Relaxed structures: Fm-3m MgO(100) on Pm-3m Mg3NF3(100)

2 cells of MgO(100) on 1 of Mg3NF3(100), with [010] along [010]; the film is strained by −0.1% and −0.1% in the plane and +0.3% along its normal. The learned potential PET-MAD placed the film on the substrate, for up to three pairs of terminations. DFT then relaxed up to 6 Å on each side of the interface, with the rest of the substrate held and the rest of the film rigid, and the same atoms of each slab alone.

The strained slab of Fm-3m MgO(100) alone (18 Mg and 18 O atoms), relaxed in r2SCAN+rVV10:
36
Lattice="4.1812 0 0 0 4.1812 0 0 0 30.24" pbc="T T F"
Mg 0.006 0.008 6.735
O 2.097 0.008 6.694
O 0.006 2.099 6.694
Mg 2.097 2.099 6.735
O 0.006 0.008 8.822
Mg 2.097 0.008 8.816
Mg 0.006 2.099 8.816
O 2.097 2.099 8.822
Mg 0.006 0.008 10.922
O 2.097 0.008 10.92
O 0.006 2.099 10.92
Mg 2.097 2.099 10.922
O 0.006 0.008 13.022
Mg 2.097 0.008 13.022
Mg 0.006 2.099 13.022
O 2.097 2.099 13.022
Mg 0.006 0.008 15.12
O 2.097 0.008 15.12
O 0.006 2.099 15.12
Mg 2.097 2.099 15.12
O 0.006 0.008 17.218
Mg 2.097 0.008 17.218
Mg 0.006 2.099 17.218
O 2.097 2.099 17.218
Mg 0.005 0.007 19.319
O 2.095 0.007 19.302
O 0.005 2.098 19.302
Mg 2.096 2.098 19.319
O 0.004 0.006 21.396
Mg 2.096 0.006 21.414
Mg 0.005 2.097 21.414
O 2.095 2.097 21.396
Mg 0.005 0.005 23.503
O 2.096 0.005 23.519
O 0.005 2.096 23.519
Mg 2.096 2.096 23.503

The interface (15 F, 33 Mg, 5 N and 18 O atoms), relaxed in r2SCAN+rVV10:
71
Lattice="4.1812 0 0 0 4.1812 0 0 0 51.2" pbc="T T F"
F 4.177 4.178 6.593
N 2.085 2.088 6.842
Mg 4.176 2.087 6.803
Mg 2.086 4.178 6.804
Mg 2.087 2.088 8.934
F 4.178 2.087 8.94
F 2.086 4.179 8.941
F 0 0 11.047
N 2.09 2.09 11.043
Mg 4.18 2.089 11.036
Mg 2.091 4.18 11.034
F 2.091 0 13.137
F 0 2.091 13.137
Mg 2.091 2.091 13.137
F 0 0 15.228
Mg 2.091 0 15.228
Mg 0 2.091 15.228
N 2.091 2.091 15.228
F 2.091 0 17.319
F 0 2.091 17.319
Mg 2.091 2.091 17.319
F 0 0 19.409
Mg 2.091 0 19.409
Mg 0 2.091 19.409
N 2.091 2.091 19.409
F 2.091 0.001 21.509
F 0.001 2.091 21.509
Mg 2.091 2.091 21.508
F 0.002 0.002 23.603
Mg 2.092 0.001 23.612
Mg 0.002 2.092 23.612
N 2.092 2.092 23.606
F 2.093 0.002 25.717
F 0.002 2.093 25.717
Mg 2.093 2.092 25.684
O 2.094 2.093 27.712
Mg 2.094 0.003 27.834
Mg 0.003 2.094 27.834
O 0.003 0.003 27.912
Mg 0.004 0.003 29.936
O 2.094 0.003 29.94
O 0.003 2.094 29.94
Mg 2.094 2.094 29.948
O 0.004 0.004 32.045
Mg 2.095 0.003 32.042
Mg 0.004 2.094 32.042
O 2.094 2.094 32.04
Mg 0.004 0.004 34.143
O 2.095 0.004 34.143
O 0.004 2.095 34.143
Mg 2.095 2.095 34.143
O 0.004 0.004 36.241
Mg 2.095 0.004 36.241
Mg 0.004 2.095 36.241
O 2.095 2.095 36.241
Mg 0.004 0.004 38.34
O 2.095 0.004 38.34
O 0.004 2.095 38.34
Mg 2.095 2.095 38.34
O 0.003 0.003 40.423
Mg 2.093 0.002 40.44
Mg 0.003 2.093 40.44
O 2.093 2.093 40.423
Mg 0.003 0.002 42.536
O 2.093 0.002 42.517
O 0.002 2.092 42.517
Mg 2.094 2.092 42.536
O 0.003 0.001 44.64
Mg 2.094 0 44.624
Mg 0.003 2.091 44.624
O 2.094 2.091 44.64
